Relaxed surfaces of Sr3BPO3 (P63/mmc)

Miller indices refer to the conventional cell with roughly a = 5.2 Å, c = 12.7 Å. A slab's termination, or an adsorbate's site, needn't be the most stable one. Unless it was free, the lattice is the bulk crystal's, which may come from another functional.

A (10-12) slab (6 B, 18 O, 6 P and 18 Sr atoms), relaxed in r2SCAN:
48
Lattice="5.2621 0 0 0 15.6663 0 0 0 26.5196" pbc="T T F"
O 2.631 2.335 7.594
Sr 0 2.747 7.911
Sr 0 7.517 8.189
B 2.631 1.637 8.759
Sr 0 14.802 9.224
O 1.427 1.271 9.386
O 3.835 1.271 9.386
O 1.414 8.876 9.447
O 3.848 8.876 9.447
P 0 5.105 9.746
P 2.631 12.959 9.725
Sr 0 10.977 9.948
B 2.631 8.581 10.04
Sr 0 2.334 11.317
O 2.631 7.919 11.255
Sr 2.631 5.343 11.447
Sr 2.631 15.612 11.42
Sr 0 7.793 11.526
O 0 15.533 11.542
Sr 2.631 12.282 12.747
B 0 14.729 12.671
O 1.196 14.334 13.223
O 4.067 14.334 13.223
P 2.631 2.531 13.26
O 1.196 6.394 13.297
O 4.067 6.394 13.297
P 0 10.364 13.26
B 0 5.999 13.849
Sr 2.631 8.446 13.773
O 0 5.195 14.978
Sr 0 12.935 14.994
Sr 2.631 5.116 15.1
Sr 2.631 15.384 15.072
Sr 0 2.727 15.203
O 2.631 12.809 15.264
B 2.631 12.147 16.479
Sr 0 9.751 16.571
P 2.631 7.768 16.795
P 0 15.623 16.773
O 1.427 3.791 17.133
O 3.835 3.791 17.133
O 1.414 11.852 17.072
O 3.848 11.852 17.072
Sr 0 5.926 17.296
B 2.631 3.425 17.761
Sr 0 13.211 18.331
Sr 0 2.314 18.609
O 2.631 2.726 18.926

A (10-12) slab (6 B, 18 O, 6 P and 18 Sr atoms), relaxed in r2SCAN with the first 16 atoms held:
48
Lattice="5.2621 0 0 0 15.6663 0 0 0 25.4142" pbc="T T F"
O 0 5.204 11.422
Sr 2.631 15.384 11.407
Sr 2.631 5.122 11.537
Sr 0 12.955 11.537
Sr 0 2.693 11.667
O 2.631 12.873 11.651
B 2.631 12.071 12.772
Sr 0 9.642 12.902
O 1.438 11.67 13.333
O 3.825 11.67 13.333
O 1.438 3.755 13.447
O 3.825 3.755 13.447
P 2.631 7.713 13.39
P 0 15.546 13.39
Sr 0 5.783 13.878
B 2.631 3.354 14.008
O 2.631 7.97 7.712
O 0 0.079 7.891
Sr 2.631 5.711 7.876
Sr 0 8.164 7.897
Sr 2.631 15.591 7.879
Sr 0 2.485 7.995
B 0 14.761 8.893
Sr 2.631 12.08 9.358
O 1.205 14.288 9.374
O 4.057 14.288 9.374
P 2.631 2.44 9.589
O 1.182 6.374 9.698
O 4.08 6.374 9.698
P 0 10.414 9.764
Sr 2.631 8.404 10.207
B 0 5.987 10.284
Sr 0 2.528 15.1
O 2.631 2.532 15.124
Sr 0 12.501 15.245
O 0 10.066 15.347
Sr 2.631 15.632 15.434
Sr 2.631 10.063 15.495
B 0 9.081 16.376
P 2.631 12.972 16.561
O 1.196 8.637 16.823
O 4.066 8.637 16.823
P 0 4.722 17.052
Sr 2.631 6.907 17.114
O 1.249 1.009 17.357
O 4.013 1.009 17.357
B 0 0.949 17.479
Sr 2.631 3.18 17.569

A (11-24) slab (12 B, 36 O, 12 P and 36 Sr atoms), relaxed in r2SCAN:
96
Lattice="9.1142 0 0 0 16.5264 0 0 0 27.3834" pbc="T T F"
O 2.641 6.056 7.478
O 6.473 14.32 7.478
Sr 1.825 8.219 7.909
Sr 7.289 16.482 7.909
B 1.857 5.569 8.504
B 7.257 13.832 8.504
Sr 4.655 5.605 8.74
Sr 4.46 13.869 8.74
O 0.655 6.153 8.827
O 8.459 14.416 8.827
P 0.332 1.397 9.026
P 8.782 9.661 9.026
O 2.402 4.621 9.356
O 6.713 12.884 9.356
Sr 3.082 2.278 9.558
Sr 6.032 10.541 9.558
O 6.84 4.876 9.729
O 2.275 13.139 9.729
Sr 7.867 7.072 10.006
Sr 1.247 15.335 10.006
Sr 0.055 3.973 10.383
Sr 9.059 12.236 10.383
P 4.338 8.045 10.505
P 4.776 16.308 10.505
O 4.804 3.935 10.558
B 6.184 4.035 10.609
O 4.31 12.198 10.558
B 2.93 12.298 10.609
Sr 7.686 0.908 11.55
O 6.882 3.294 11.535
Sr 1.428 9.171 11.55
O 2.232 11.557 11.535
O 2.303 3.058 11.752
Sr 2.969 5.412 11.816
O 6.811 11.321 11.752
Sr 6.146 13.675 11.816
B 1.601 2.31 12.669
Sr 4.668 2.349 12.669
O 0.234 2.382 12.747
Sr 4.447 10.613 12.669
B 7.513 10.573 12.669
O 8.88 10.646 12.747
P 0.042 6.451 12.78
P 9.072 14.715 12.78
O 2.296 1.488 13.536
Sr 5.945 7.405 13.546
O 6.818 9.751 13.536
Sr 3.169 15.668 13.546
O 6.853 1.521 13.848
Sr 7.726 3.867 13.837
O 2.261 9.784 13.848
Sr 1.388 12.13 13.837
O 4.791 0.626 14.637
P 4.515 4.82 14.603
O 4.323 8.889 14.637
P 4.599 13.084 14.603
Sr 0.11 0.659 14.715
B 6.158 0.699 14.714
Sr 9.004 8.922 14.715
B 2.956 8.962 14.714
Sr 1.589 5.86 15.567
O 2.254 8.214 15.632
Sr 7.526 14.123 15.567
O 6.861 16.478 15.632
Sr 3.129 2.101 15.834
O 6.789 7.978 15.848
Sr 5.985 10.364 15.834
O 2.325 16.241 15.848
B 7.487 7.237 16.774
O 8.867 7.337 16.825
B 1.627 15.5 16.774
O 0.247 15.6 16.825
P 0.219 3.227 16.879
P 8.895 11.49 16.879
Sr 4.502 7.299 17
Sr 4.613 15.562 17
Sr 5.804 4.2 17.378
Sr 3.31 12.463 17.378
O 6.832 6.396 17.654
O 2.283 14.66 17.654
Sr 7.639 0.73 17.825
Sr 1.475 8.994 17.825
O 2.155 6.651 18.028
O 6.959 14.914 18.028
P 4.889 1.611 18.357
P 4.225 9.875 18.357
O 3.902 5.119 18.556
Sr 9.017 5.666 18.644
O 5.212 13.382 18.556
Sr 0.097 13.93 18.644
B 2.7 5.703 18.879
B 6.414 13.966 18.879
Sr 2.732 3.053 19.475
Sr 6.382 11.316 19.475
O 1.916 5.215 19.905
O 7.198 13.479 19.905

A (11-20) slab (16 B, 48 O, 16 P and 48 Sr atoms), relaxed in r2SCAN:
128
Lattice="12.7423 0 0 0 18.2284 0 0 0 25.6801" pbc="T T F"
O 7.653 8.133 8.345
O 5.024 0.902 8.435
O 5.042 10.174 8.371
O 11.434 17.393 8.363
Sr 5.375 7.651 8.845
Sr 7.336 10.649 8.831
O 9.344 0.165 8.909
Sr 3.321 4.224 8.936
Sr 9.347 4.919 8.926
O 3.065 8.978 8.925
O 9.634 9.296 8.926
Sr 3.249 13.357 8.931
Sr 9.528 14.039 8.94
Sr 0.915 16.642 8.947
O 2.941 18.083 8.898
B 3.771 0.96 8.99
Sr 7.26 1.599 9.001
Sr 11.411 1.605 8.998
B 8.852 8.152 8.983
B 3.835 10.13 8.993
B 10.203 17.303 8.962
P 12.679 4.592 9.108
Sr 1.245 7.434 9.145
P 6.402 13.849 9.137
Sr 5.083 16.694 9.063
P 6.317 4.55 9.199
Sr 11.474 10.789 9.156
P 0.033 13.571 9.159
O 9.845 16.253 9.831
O 3.367 1.995 9.862
O 9.265 7.143 9.887
O 3.405 11.134 9.895
O 9.448 2.586 10.188
O 3.208 6.542 10.205
O 9.495 11.72 10.206
O 3.109 15.678 10.201
B 9.433 3.228 11.411
B 3.172 5.901 11.429
B 9.52 12.359 11.43
B 3.151 15.032 11.421
Sr 9.411 0.125 11.511
Sr 1.202 2.998 11.467
O 3.15 4.518 11.471
O 9.429 4.613 11.458
Sr 7.491 6.203 11.521
Sr 11.334 6.177 11.523
Sr 3.22 9.016 11.533
P 12.715 9.108 11.493
Sr 9.461 9.248 11.531
Sr 5.173 12.088 11.488
O 3.217 13.649 11.462
O 9.541 13.742 11.476
Sr 11.484 15.291 11.514
Sr 2.995 18.125 11.518
P 12.658 0.083 11.557
Sr 5.059 2.91 11.61
P 6.339 9.146 11.644
Sr 1.327 12.057 11.553
Sr 7.602 15.296 11.601
P 6.297 18.187 11.653
O 9.429 2.505 12.593
O 3.142 6.628 12.606
O 9.537 11.632 12.608
O 3.125 15.75 12.605
O 3.042 2.074 13.026
O 9.453 7.071 13.028
O 3.229 11.192 13.032
O 9.583 16.183 13.025
Sr 11.425 1.667 14.014
P 12.634 4.661 13.979
P 0.016 13.583 14.018
P 6.383 13.778 14.04
Sr 7.574 1.589 14.149
Sr 3.003 4.447 14.108
P 6.259 4.482 14.068
Sr 9.342 4.691 14.099
Sr 1.23 7.537 14.084
Sr 5.089 7.485 14.083
Sr 11.436 10.709 14.09
Sr 7.567 10.776 14.076
Sr 3.297 13.568 14.105
Sr 9.655 13.807 14.119
Sr 1.179 16.587 14.073
Sr 5.037 16.678 14.102
O 9.517 0.059 14.164
B 3.055 1.353 14.208
B 9.457 7.791 14.21
O 3.161 9.083 14.163
O 9.499 9.177 14.164
B 3.208 10.469 14.212
B 9.563 16.904 14.207
O 3.079 18.197 14.165
O 3.051 1.998 15.43
O 9.427 7.149 15.431
O 3.224 11.108 15.436
O 9.583 16.259 15.429
O 9.75 2.59 15.77
O 3.375 6.557 15.78
O 9.259 11.707 15.791
O 2.868 15.669 15.781
P 12.682 0.012 16.406
P 6.325 9.13 16.443
P 6.303 0.013 16.532
P 12.698 9.124 16.477
Sr 0.856 2.991 16.623
Sr 5.007 2.987 16.617
B 10.136 3.636 16.634
Sr 11.397 6.158 16.572
Sr 1.25 12.094 16.586
B 2.494 14.62 16.647
Sr 7.613 15.281 16.598
Sr 9.644 0.352 16.685
O 2.911 4.413 16.715
O 9.295 4.735 16.712
B 3.754 5.513 16.651
Sr 7.23 6.144 16.671
Sr 3.258 8.792 16.691
Sr 9.388 9.465 16.69
Sr 5.407 12.111 16.663
B 8.874 12.754 16.657
O 3.343 13.525 16.714
O 9.718 13.853 16.726
Sr 11.773 15.259 16.66
Sr 3.004 17.907 16.691
O 11.382 3.718 17.202
O 4.99 5.436 17.239
O 7.633 12.836 17.232
O 1.254 14.533 17.228

A (0001) slab (4 B, 12 O, 4 P and 12 Sr atoms), relaxed in r2SCAN with the first 14 atoms held:
32
Lattice="5.2621 0 0 0 9.1142 0 0 0 28.1423" pbc="T T F"
Sr 0 0 12.171
O 2.631 0.141 12.171
B 2.631 1.519 12.171
O 1.438 2.208 12.171
O 3.825 2.208 12.171
Sr 2.631 4.557 12.171
O 0 4.698 12.171
B 0 6.076 12.171
O 1.194 6.765 12.171
O 4.069 6.765 12.171
Sr 0 3.038 14.071
Sr 2.631 7.595 14.071
P 0 0 15.357
P 2.631 4.557 15.357
Sr 0 6.099 8.002
P 2.631 4.796 9.018
P 0 8.875 9.144
Sr 0 2.903 10.158
Sr 2.631 7.696 10.237
Sr 0 6.005 16.53
Sr 2.631 1.58 16.654
O 0 4.343 18.309
O 1.447 6.938 18.282
O 3.815 6.938 18.282
Sr 2.631 4.721 18.438
B 2.631 7.595 18.392
Sr 0 8.931 18.397
B 0 3.019 18.562
O 1.194 2.317 18.7
O 4.068 2.317 18.7
O 2.631 8.972 18.655
Sr 2.631 1.465 20.353
